Relaxed structures from a DFT study of these cases:
- an O vacancy near the interface of amorphous HfO2 on amorphous In3GaZn2O8
- an O vacancy with added Cl near the interface of amorphous HfO2 on amorphous In3GaZn2O8

They can include metastable forms and reference structures, such as a clean host or a free molecule. Learned potentials proposed many of the starting structures, and made any amorphous part.

A periodic cell (ClGa10Hf40In30O159Zn20, charge +1), relaxed in r2SCAN:
260
Lattice="11 0 0 0 11 0 0 0 26.6804" pbc="T T T"
O 4.325 5.707 0.332
In 1.72 9.237 0.261
O 5.049 10.984 0.529
Ga 0.835 4.064 0.742
O 3.46 8.236 0.743
In 9.614 1.816 0.942
O 10.513 5.381 0.911
Zn 5.049 1.86 1.054
O 0.396 7.77 1.131
O 6.966 5.279 1.43
Zn 6.902 7.383 1.422
O 7.425 9.614 1.475
O 8.851 7.319 1.608
In 9.628 9.38 1.786
O 0.561 2.605 1.913
O 0.723 10.185 1.923
In 1.863 0.937 2.019
O 1.92 5.005 2.033
In 4.847 9.483 1.973
In 3.644 6.472 2.108
Zn 7.217 0.391 2.23
In 8.861 5.241 2.303
O 3.548 2.158 2.385
Ga 0.721 6.44 2.405
O 9.236 0.392 2.481
O 6.362 2.236 2.541
Zn 5.9 4.096 2.471
O 9.106 3.18 2.741
O 5.373 7.581 2.762
O 3.144 10.406 2.983
Zn 3.005 3.759 3.326
O 2.112 7.297 3.317
O 4.564 4.995 3.497
O 5.822 10.671 3.545
O 10.507 5.862 3.665
In 1.573 9.217 3.741
Zn 4.329 0.891 3.762
Zn 7.74 2.374 3.942
In 10.964 3.424 3.929
O 10.292 9.078 3.875
O 0.715 1.292 4.206
O 7.873 5.626 4.19
In 9.995 0.118 4.509
In 5.766 6.568 4.641
In 9.233 7.37 4.626
O 1.855 3.791 4.897
O 7.268 8.066 4.923
O 8.05 0.657 4.954
In 6.658 9.931 5.343
O 3.607 1.467 5.408
O 9.798 3.669 5.618
O 7.071 3.069 5.653
Ga 8.08 4.644 5.786
O 3.887 6.905 5.766
O 1.868 9.165 5.813
In 1.611 1.516 6.12
In 2.671 5.234 6.206
O 6.29 5.447 6.314
O 4.738 9.751 6.363
O 10.77 0.158 6.509
O 9.831 8.108 6.467
Ga 3.398 8.464 6.594
Ga 4.291 0.501 6.822
In 7.674 1.428 6.935
Zn 5.505 3.573 6.858
Zn 0.306 9.255 6.949
O 7.47 10.37 7.234
O 8.824 5.453 7.306
O 5.618 1.589 7.445
O 1.034 5.632 7.374
O 3.83 4.195 7.533
In 10.553 4.138 7.617
O 2.73 0.501 7.772
Ga 9.068 7.203 7.835
O 0.869 2.45 7.889
O 9.116 2.392 8.049
Zn 6.407 6.095 8.074
O 2.95 8.147 8.432
In 10.444 0.7 8.519
O 7.496 7.621 8.721
O 6.412 4.131 8.797
Zn 1.461 6.768 8.866
O 0.612 9.83 8.87
O 10.41 7.282 9.065
In 7.05 9.753 9.148
Zn 2.167 2.145 9.3
In 2.728 10.091 9.367
Zn 5.463 1.323 9.467
In 8.072 3.335 9.647
In 4.383 4.466 9.593
O 4.919 10.404 9.59
O 7.333 1.174 9.746
O 5.334 6.427 9.703
O 9.984 4.551 9.77
O 9.091 10.067 9.764
O 4.033 2.462 9.868
O 2.676 5.69 10.17
Ga 10.546 8.91 10.166
O 10.486 1.292 10.466
In 3.766 7.396 10.62
O 2.257 0.618 10.664
Ga 10.338 6.203 10.726
O 0.888 7.518 10.887
In 6.964 7.063 10.988
O 1.716 3.113 11.12
O 6.531 9.082 11.146
In 8.641 0.655 11.304
O 9.024 7.42 11.322
O 3.256 9.193 11.44
O 8.623 2.908 11.596
In 10.707 3.115 11.568
Ga 5.006 10.095 11.592
Zn 0.792 0.396 11.876
In 3.521 1.962 11.917
O 4.134 4.115 12.024
O 10.813 9.667 11.986
In 2.138 4.871 12.136
O 6.886 5.303 12.061
O 5.303 0.85 12.176
O 10.866 5.201 12.225
O 4.89 7.037 12.459
In 1.306 8.311 12.803
Zn 8.331 4.381 12.86
Ga 5.224 5.27 12.945
In 9.071 8.74 13.029
O 8.087 10.7 13.029
O 10.703 1.496 13.094
O 2.457 0.957 13.482
O 2.144 6.433 13.507
Cl 6.674 2.921 13.582
O 5.078 9.869 13.619
O 1.197 3.842 13.945
O 10.617 7.54 13.907
Zn 5.756 8.064 13.922
O 7.615 7.726 14.044
Hf 6.265 0.436 14.26
Zn 3.27 10.387 14.328
O 9.238 4.707 14.444
Hf 0.114 5.633 14.426
Zn 9.661 0.655 14.63
Hf 1.065 1.987 14.707
O 4.604 5.217 14.722
O 2.236 8.715 14.666
O 4.979 1.843 15.246
Hf 3.118 6.956 15.344
O 0.38 10.881 15.335
O 7.972 0.411 15.42
Zn 8.297 6.697 15.495
O 10.285 2.389 15.623
O 4.879 7.895 15.665
Hf 5.676 3.816 15.853
O 1.59 5.754 15.973
O 5.748 10.68 16.153
O 2.338 2.273 16.258
O 6.974 5.351 16.31
O 10.056 5.976 16.277
O 3.01 10.635 16.271
Hf 9.193 3.885 16.422
O 7.401 2.79 16.477
Hf 1.247 9.702 16.683
Hf 4.215 1.048 16.941
O 7.617 7.883 17.033
Hf 5.791 8.888 17.186
Hf 7.752 0.923 17.349
O 2.446 7.823 17.261
O 4.512 3.492 17.376
O 10.76 8.277 17.4
O 0.085 4.053 17.593
Hf 0.635 6.406 17.702
O 9.449 10.666 17.669
Hf 1.979 3.303 17.912
O 8.615 4.649 18.219
O 5.893 1.258 18.326
O 9.2 2.051 18.29
Hf 7.072 5.993 18.297
Hf 8.994 8.791 18.342
O 5.255 7.37 18.417
O 4.443 9.921 18.487
O 7.18 9.996 18.509
O 1.24 10.661 18.469
O 3.322 1.872 18.705
O 2.144 5.151 18.765
Hf 10.442 0.545 19.25
O 0.862 2.122 19.155
O 5.967 4.795 19.301
Hf 10.028 3.652 19.445
Hf 3.566 8.143 19.364
Hf 5.201 2.995 19.459
O 10.651 5.848 19.517
O 8.302 7.161 19.485
O 1.452 7.697 19.729
O 9.969 9.458 20.009
Hf 5.868 10.691 20.034
Hf 2.456 0.663 20.117
O 6.785 2.425 20.518
O 4.481 1.017 20.742
O 9.786 1.925 20.735
O 8.684 4.483 20.735
Hf 1.496 5.757 20.663
O 3.593 6.585 20.668
O 2.678 9.69 20.731
O 5.041 9.028 20.886
O 0.598 0.161 21.023
O 4.254 3.682 21.138
O 0.449 3.976 21.064
Hf 9.261 6.33 21.138
Hf 0.667 9.05 21.196
O 7.3 10.638 21.383
O 2.268 1.909 21.739
O 0.071 6.967 21.889
Hf 7.473 3.461 22.003
Hf 0.281 2.128 22.1
O 8.007 7.602 22.097
Hf 4.377 5.487 22.215
O 6.391 5.183 22.383
O 2.241 5.618 22.551
Hf 3.878 9.113 22.585
Hf 4.129 2.13 22.655
Hf 8.184 9.516 22.67
O 1.938 8.546 22.824
O 10.197 9.387 22.807
O 4.17 0.006 23.123
O 8.835 5.348 23.094
O 6.17 2.34 23.268
O 8.879 2.592 23.296
O 4.783 7.356 23.276
O 4.019 4.038 23.618
O 0.588 0.653 23.741
O 0.422 3.232 23.829
Hf 7.245 6.569 23.805
Hf 1.335 6.85 23.834
O 7.258 8.63 24.273
O 8.592 10.905 24.273
Hf 9.713 4.182 24.547
O 3.204 1.821 24.566
Hf 7.497 1.692 24.698
Hf 10.49 10.23 24.697
O 6.113 0.167 24.936
O 10.912 5.891 24.907
O 3.714 9.174 24.871
O 5.739 5.773 24.999
O 2.786 6.283 25.063
O 0.569 8.483 25.248
Hf 4.107 0.095 25.265
Hf 1.165 1.871 25.281
O 8.046 3.486 25.522
O 8.385 6.256 25.51
Hf 3.856 4.285 25.588
Hf 4.467 7.359 25.595
Hf 7.268 9.863 26.077
O 10.827 0.544 26.217
O 10.596 3.106 26.204
O 9.279 9.127 26.224
O 5.302 3.115 26.324
O 2.167 3.492 26.289
Zn 6.75 4.674 26.302
Hf 10.023 7.097 26.351
O 2.372 0.296 26.516
O 6.022 8.269 26.565
O 7.897 0.94 26.673

A periodic cell (ClGa10Hf40In30O159Zn20, charge +1), relaxed in HSE06:
260
Lattice="11 0 0 0 11 0 0 0 26.6804" pbc="T T T"
O 4.327 5.775 0.333
In 1.713 9.246 0.274
O 5.046 0.021 0.541
O 3.466 8.281 0.734
Ga 0.826 4.077 0.754
O 10.507 5.396 0.917
In 9.634 1.822 0.955
Zn 5.056 1.888 1.086
O 0.401 7.786 1.129
O 7.007 5.311 1.431
Zn 6.903 7.406 1.43
O 7.441 9.651 1.471
O 8.857 7.349 1.589
In 9.62 9.396 1.798
O 0.586 2.597 1.912
O 0.707 10.205 1.921
In 1.884 0.941 1.958
O 1.928 5.05 1.991
In 4.841 9.511 1.966
In 3.654 6.516 2.113
Zn 7.213 0.415 2.248
In 8.88 5.268 2.33
O 3.545 2.16 2.402
Zn 5.922 4.128 2.447
Ga 0.725 6.456 2.402
O 9.235 0.409 2.484
O 6.407 2.274 2.529
O 9.147 3.209 2.754
O 5.371 7.621 2.769
O 3.116 10.412 2.951
Zn 3.01 3.803 3.281
O 2.113 7.339 3.284
O 4.587 5.029 3.459
O 5.791 10.698 3.536
O 10.495 5.931 3.658
In 1.55 9.237 3.72
Zn 4.262 0.876 3.786
O 10.273 9.096 3.895
Zn 7.76 2.413 3.956
In 10.979 3.396 3.964
O 7.885 5.629 4.222
O 0.654 1.309 4.272
In 9.956 0.123 4.515
In 5.77 6.572 4.649
In 9.234 7.381 4.649
O 1.846 3.909 4.802
O 8.023 0.668 4.949
O 7.276 8.084 4.884
In 6.645 9.932 5.307
O 3.501 1.396 5.43
O 9.775 3.663 5.618
O 7.057 3.078 5.667
O 3.858 6.885 5.722
Ga 8.066 4.648 5.823
O 1.864 9.19 5.781
In 1.54 1.311 6.184
In 2.631 5.229 6.204
O 6.297 5.485 6.334
O 4.732 9.74 6.297
O 10.712 0.057 6.516
O 9.867 7.962 6.528
Ga 3.4 8.456 6.529
Ga 4.264 0.459 6.815
Zn 5.494 3.58 6.85
In 7.621 1.417 6.938
Zn 0.306 9.178 6.945
O 7.428 10.356 7.202
O 0.972 5.547 7.35
O 5.571 1.568 7.412
O 8.786 5.342 7.409
O 3.823 4.216 7.507
In 10.541 3.991 7.607
O 2.731 0.418 7.805
O 0.85 2.321 7.893
Ga 9.076 7.093 7.893
O 9.074 2.289 8.068
Zn 6.421 6.024 8.149
O 2.985 8.152 8.353
In 10.333 0.552 8.538
O 7.495 7.583 8.727
O 6.363 4.055 8.787
Zn 1.28 6.575 8.929
O 0.561 9.725 8.858
In 7.049 9.711 9.106
O 10.335 7.044 9.239
Zn 2.137 2.057 9.336
Zn 5.42 1.271 9.425
In 2.664 10.025 9.373
In 4.369 4.422 9.562
O 4.906 10.353 9.588
O 7.29 1.116 9.711
In 8.051 3.34 9.695
O 10.08 4.263 9.724
O 9.103 10.005 9.707
O 5.304 6.383 9.804
O 4.022 2.438 9.907
O 2.642 5.579 10.056
In 3.608 7.41 10.319
Ga 10.544 8.777 10.251
O 10.477 1.145 10.483
O 2.33 0.511 10.725
Ga 9.796 5.926 10.732
O 1.296 7.763 10.679
In 6.982 7.085 11.031
O 1.673 3.003 11.113
O 8.023 5.288 11.068
O 6.616 9.116 11.129
In 8.569 0.55 11.24
O 9.167 7.666 11.35
In 10.656 2.993 11.484
O 3.499 9.042 11.546
Ga 5.089 10.081 11.584
O 8.581 2.714 11.651
Zn 0.804 0.357 11.866
In 3.551 1.964 11.938
In 1.967 4.867 11.958
O 10.96 9.611 12.037
O 3.984 4.153 12.069
O 10.834 5.196 12.134
O 5.36 0.849 12.217
O 5.661 6.738 12.667
In 1.55 8.258 12.696
Zn 8.287 4.333 12.764
O 10.837 1.523 13.107
In 9.29 8.787 13.114
O 8.19 10.728 13.057
Ga 4.502 5.471 13.21
O 2.761 6.465 13.239
Cl 6.361 3.413 13.425
O 2.587 1.01 13.548
O 5.211 9.871 13.678
O 10.886 7.44 13.795
O 1.251 3.94 13.898
Zn 5.977 8.092 14.022
Hf 6.332 0.472 14.236
O 7.863 7.937 14.238
Zn 3.368 10.39 14.348
O 9.135 4.718 14.402
Hf 0.018 5.561 14.393
Zn 9.729 0.746 14.6
O 2.286 8.737 14.631
Hf 1.156 2.059 14.673
O 4.381 5.3 15.041
O 5.099 1.894 15.224
O 8.032 0.55 15.388
O 0.432 10.967 15.379
Hf 3.14 7.063 15.46
O 10.382 2.513 15.575
Zn 8.294 6.714 15.584
O 4.934 7.976 15.691
Hf 5.689 3.887 15.886
O 1.515 5.891 15.857
O 10.024 5.952 16.249
O 5.858 10.755 16.197
O 2.4 2.343 16.257
O 3.073 10.674 16.291
O 7.41 2.843 16.441
Hf 9.194 3.89 16.431
O 6.931 5.425 16.36
Hf 1.287 9.769 16.694
Hf 4.279 1.123 16.932
O 7.623 7.909 17.114
Hf 5.817 8.944 17.233
Hf 7.756 0.942 17.328
O 2.467 7.865 17.288
O 4.565 3.444 17.407
O 10.774 8.296 17.388
O 0.117 4.113 17.595
Hf 0.621 6.405 17.659
O 9.444 10.7 17.677
Hf 1.999 3.323 17.924
O 9.23 2.107 18.228
O 8.63 4.696 18.214
O 5.922 1.29 18.351
Hf 7.076 6.038 18.35
Hf 9.022 8.823 18.368
O 5.276 7.413 18.451
O 4.477 9.95 18.521
O 7.205 10.036 18.545
O 1.25 10.704 18.474
O 3.335 1.885 18.708
O 2.154 5.2 18.721
O 0.875 2.159 19.149
Hf 10.456 0.59 19.242
O 5.967 4.814 19.312
Hf 10.04 3.699 19.438
Hf 3.605 8.183 19.422
Hf 5.22 3.011 19.491
O 10.671 5.896 19.512
O 8.328 7.2 19.523
O 1.495 7.748 19.773
O 10 9.51 20.011
Hf 2.468 0.705 20.133
Hf 5.881 10.727 20.057
O 6.804 2.455 20.544
Hf 1.517 5.805 20.649
O 9.802 1.969 20.704
O 8.689 4.516 20.725
O 3.614 6.586 20.669
O 4.493 1.058 20.756
O 2.692 9.745 20.761
O 5.041 9.057 20.909
O 0.606 0.211 21.016
O 0.458 4.018 21.048
O 4.272 3.709 21.166
Hf 9.288 6.35 21.154
Hf 0.686 9.094 21.211
O 7.303 10.647 21.408
O 2.276 1.948 21.75
O 0.095 6.997 21.891
Hf 7.488 3.506 22.022
Hf 0.285 2.171 22.094
O 8.041 7.616 22.122
Hf 4.379 5.515 22.245
O 6.396 5.221 22.399
O 2.246 5.651 22.544
Hf 3.885 9.156 22.618
Hf 4.141 2.166 22.678
Hf 8.199 9.531 22.686
O 1.95 8.579 22.836
O 10.213 9.412 22.813
O 4.191 0.05 23.14
O 8.839 5.35 23.083
O 6.186 2.375 23.279
O 8.895 2.617 23.291
O 4.783 7.39 23.28
O 4.026 4.065 23.646
O 0.582 0.692 23.733
O 0.419 3.264 23.829
Hf 7.259 6.589 23.814
Hf 1.342 6.879 23.834
O 7.271 8.648 24.281
O 8.608 10.916 24.272
O 3.206 1.841 24.582
Hf 9.713 4.22 24.565
Hf 7.525 1.708 24.689
Hf 10.508 10.257 24.702
O 10.926 5.922 24.91
O 3.738 9.212 24.863
O 6.13 0.199 24.953
O 5.749 5.818 25.01
O 2.803 6.318 25.053
Hf 4.122 0.127 25.28
Hf 1.164 1.909 25.268
O 0.586 8.514 25.254
O 8.032 3.511 25.496
O 8.415 6.251 25.492
Hf 3.84 4.344 25.611
Hf 4.482 7.401 25.602
Hf 7.293 9.893 26.082
O 10.845 0.575 26.209
O 10.586 3.125 26.212
O 9.298 9.151 26.224
O 2.153 3.524 26.283
Zn 6.75 4.693 26.307
O 5.268 3.194 26.395
Hf 10.028 7.119 26.365
O 2.374 0.298 26.52
O 6.032 8.312 26.571
O 7.934 0.968 26.655

A periodic cell (Ga10Hf40In30O160Zn20), relaxed in r2SCAN:
260
Lattice="11 0 0 0 11 0 0 0 26.6804" pbc="T T T"
O 4.344 5.734 0.321
In 1.722 9.252 0.263
O 5.061 0.004 0.514
Ga 0.84 4.078 0.738
O 3.472 8.257 0.724
In 9.625 1.83 0.946
O 10.511 5.392 0.908
Zn 5.061 1.874 1.07
O 0.401 7.784 1.123
O 6.997 5.297 1.427
Zn 6.905 7.391 1.421
O 7.421 9.646 1.474
O 8.853 7.337 1.587
In 9.621 9.384 1.794
O 0.578 2.611 1.91
O 0.709 10.203 1.916
In 1.874 0.949 2
O 1.939 5.041 1.988
In 4.858 9.502 1.958
In 3.658 6.497 2.101
Zn 7.22 0.412 2.26
In 8.88 5.26 2.33
O 3.565 2.159 2.408
Ga 0.732 6.452 2.4
O 9.236 0.401 2.477
O 6.412 2.264 2.51
Zn 5.923 4.112 2.459
O 9.134 3.194 2.756
O 5.383 7.603 2.76
O 3.132 10.406 2.95
Zn 3.021 3.792 3.299
O 2.119 7.327 3.294
O 4.593 5.014 3.469
O 5.794 10.701 3.538
O 10.512 5.904 3.663
In 1.555 9.234 3.732
Zn 4.265 0.867 3.811
O 10.275 9.082 3.894
Zn 7.747 2.416 3.959
In 10.983 3.401 3.971
O 0.693 1.286 4.247
O 7.89 5.622 4.227
In 9.958 0.124 4.514
In 5.767 6.577 4.659
In 9.241 7.369 4.668
O 1.856 3.904 4.812
O 8.018 0.682 4.946
O 7.281 8.089 4.883
In 6.643 9.942 5.324
O 3.511 1.366 5.46
O 9.79 3.661 5.639
O 7.051 3.085 5.665
O 3.852 6.899 5.715
Ga 8.081 4.645 5.839
O 1.863 9.216 5.796
In 1.546 1.27 6.21
In 2.612 5.252 6.219
O 6.308 5.486 6.345
O 4.744 9.711 6.339
O 10.695 0.072 6.516
O 9.892 7.966 6.544
Ga 3.382 8.448 6.582
Ga 4.252 0.425 6.874
Zn 5.49 3.58 6.854
In 7.63 1.431 6.96
Zn 0.313 9.197 6.969
O 7.467 10.357 7.206
O 5.566 1.568 7.409
O 8.805 5.346 7.425
O 1.003 5.562 7.448
O 3.811 4.204 7.499
In 10.556 4.01 7.668
O 2.715 0.344 7.854
O 0.853 2.312 7.919
Ga 9.133 7.088 7.928
O 9.077 2.331 8.084
Zn 6.422 6.044 8.148
O 2.935 8.093 8.37
In 10.328 0.592 8.563
O 7.533 7.578 8.741
O 6.349 4.059 8.783
O 0.515 9.759 8.862
Zn 1.423 6.72 8.967
In 7.031 9.698 9.101
O 10.399 7.035 9.272
Zn 5.415 1.317 9.42
Zn 2.104 2.024 9.375
In 4.336 4.449 9.549
In 2.638 9.904 9.476
O 4.942 10.392 9.587
O 7.284 1.178 9.708
O 9.07 10.04 9.726
In 8.02 3.349 9.761
O 10.033 4.257 9.793
O 5.312 6.406 9.76
O 3.986 2.445 9.888
O 2.664 5.646 10.192
Ga 10.515 8.8 10.262
O 10.44 1.231 10.514
O 2.293 0.507 10.731
O 1.32 7.953 10.723
Ga 9.787 5.922 10.776
In 3.747 7.325 10.774
In 6.989 7.07 11.026
O 6.606 9.095 11.145
O 1.646 3.006 11.175
O 7.989 5.27 11.161
In 8.552 0.572 11.258
O 9.152 7.674 11.323
In 10.607 3.058 11.621
O 3.503 9.173 11.578
Ga 5.123 10.142 11.571
O 8.492 2.702 11.774
Zn 0.759 0.392 11.857
In 3.553 1.947 11.941
O 4.045 4.089 12.078
In 2.035 4.84 12.083
O 10.813 9.692 12.059
O 5.422 0.906 12.221
O 10.864 5.263 12.165
O 5.251 6.816 12.463
In 1.349 8.346 12.792
Zn 8.079 4.245 12.909
O 8.053 10.685 13.03
In 9.116 8.795 13.102
O 10.795 1.504 13.155
Ga 4.972 5.15 13.222
O 2.31 6.508 13.388
O 2.592 0.997 13.559
O 5.187 9.865 13.654
O 6.402 4.164 13.761
O 1.208 3.907 13.931
O 10.675 7.558 13.909
Zn 5.813 8.038 13.949
O 7.668 7.649 13.989
Hf 6.351 0.427 14.207
Zn 3.37 10.378 14.346
O 9.251 4.628 14.394
Hf 0.049 5.641 14.378
Zn 9.772 0.721 14.696
Hf 1.171 2.041 14.688
O 2.242 8.783 14.69
O 4.32 5.321 14.972
O 5.204 1.955 15.06
O 8.065 0.436 15.391
Hf 3.11 6.976 15.368
O 0.47 10.944 15.375
Zn 8.293 6.73 15.521
O 10.422 2.426 15.678
Hf 5.826 3.921 15.733
O 4.878 7.987 15.657
O 1.506 5.857 15.921
O 2.459 2.412 16.216
O 10.013 5.988 16.25
O 5.828 10.779 16.157
O 7.495 2.824 16.344
O 3.099 10.758 16.293
Hf 9.263 3.901 16.405
O 6.961 5.468 16.357
Hf 1.358 9.751 16.663
Hf 4.336 1.246 16.825
O 7.64 7.966 17.012
Hf 5.801 8.948 17.179
Hf 7.785 0.944 17.313
O 4.682 3.426 17.319
O 2.497 7.846 17.303
O 10.796 8.314 17.375
O 0.111 4.119 17.604
O 9.476 10.703 17.65
Hf 0.629 6.444 17.685
Hf 1.993 3.337 17.905
O 8.615 4.66 18.203
O 5.936 1.293 18.299
O 9.216 2.084 18.27
Hf 7.072 6.035 18.326
Hf 9.028 8.828 18.317
O 5.3 7.399 18.408
O 4.486 9.907 18.519
O 7.217 10.044 18.505
O 1.283 10.683 18.47
O 3.355 1.913 18.664
O 2.177 5.183 18.739
O 0.88 2.143 19.12
Hf 10.472 0.571 19.231
O 5.974 4.838 19.337
Hf 3.588 8.154 19.344
Hf 5.234 3.019 19.424
Hf 10.028 3.684 19.432
O 10.664 5.878 19.512
O 8.337 7.204 19.473
O 1.465 7.719 19.733
O 10.001 9.496 19.989
Hf 5.898 10.71 20.025
Hf 2.496 0.679 20.068
O 6.816 2.449 20.496
Hf 1.515 5.782 20.648
O 4.51 1.043 20.713
O 9.815 1.947 20.716
O 8.699 4.515 20.731
O 3.614 6.6 20.656
O 2.713 9.708 20.718
O 5.09 9.052 20.908
O 0.635 0.189 21.002
O 0.474 3.997 21.041
O 4.279 3.698 21.126
Hf 9.283 6.361 21.133
Hf 0.696 9.081 21.183
O 7.332 10.673 21.378
O 2.296 1.929 21.703
O 0.09 6.986 21.887
Hf 7.481 3.482 21.989
Hf 0.315 2.148 22.076
O 8.018 7.625 22.086
Hf 4.394 5.498 22.2
O 6.407 5.205 22.38
O 2.256 5.64 22.538
Hf 4.144 2.15 22.636
Hf 3.904 9.135 22.574
Hf 8.199 9.539 22.661
O 1.957 8.567 22.813
O 10.214 9.409 22.792
O 4.19 0.032 23.107
O 8.855 5.377 23.085
O 6.183 2.359 23.251
O 8.887 2.616 23.279
O 4.799 7.369 23.272
O 4.032 4.056 23.612
O 0.603 0.671 23.725
O 0.433 3.249 23.812
Hf 7.256 6.592 23.798
Hf 1.348 6.873 23.823
O 7.269 8.654 24.264
O 8.61 10.926 24.257
O 3.21 1.837 24.549
Hf 9.724 4.204 24.535
Hf 7.515 1.711 24.682
Hf 10.504 10.249 24.688
O 6.128 0.189 24.923
O 10.928 5.909 24.902
O 3.739 9.199 24.855
O 5.755 5.79 24.994
O 2.799 6.305 25.052
O 0.582 8.504 25.238
Hf 4.122 0.119 25.253
Hf 1.174 1.891 25.268
O 8.051 3.51 25.501
O 8.396 6.274 25.497
Hf 3.866 4.309 25.583
Hf 4.484 7.38 25.583
Hf 7.279 9.889 26.075
O 10.842 0.563 26.204
O 10.603 3.123 26.196
O 9.287 9.148 26.218
O 5.301 3.136 26.334
O 2.174 3.509 26.277
Zn 6.762 4.691 26.3
Hf 10.028 7.112 26.349
O 2.384 0.311 26.509
O 7.921 0.961 26.649
O 6.037 8.288 26.559
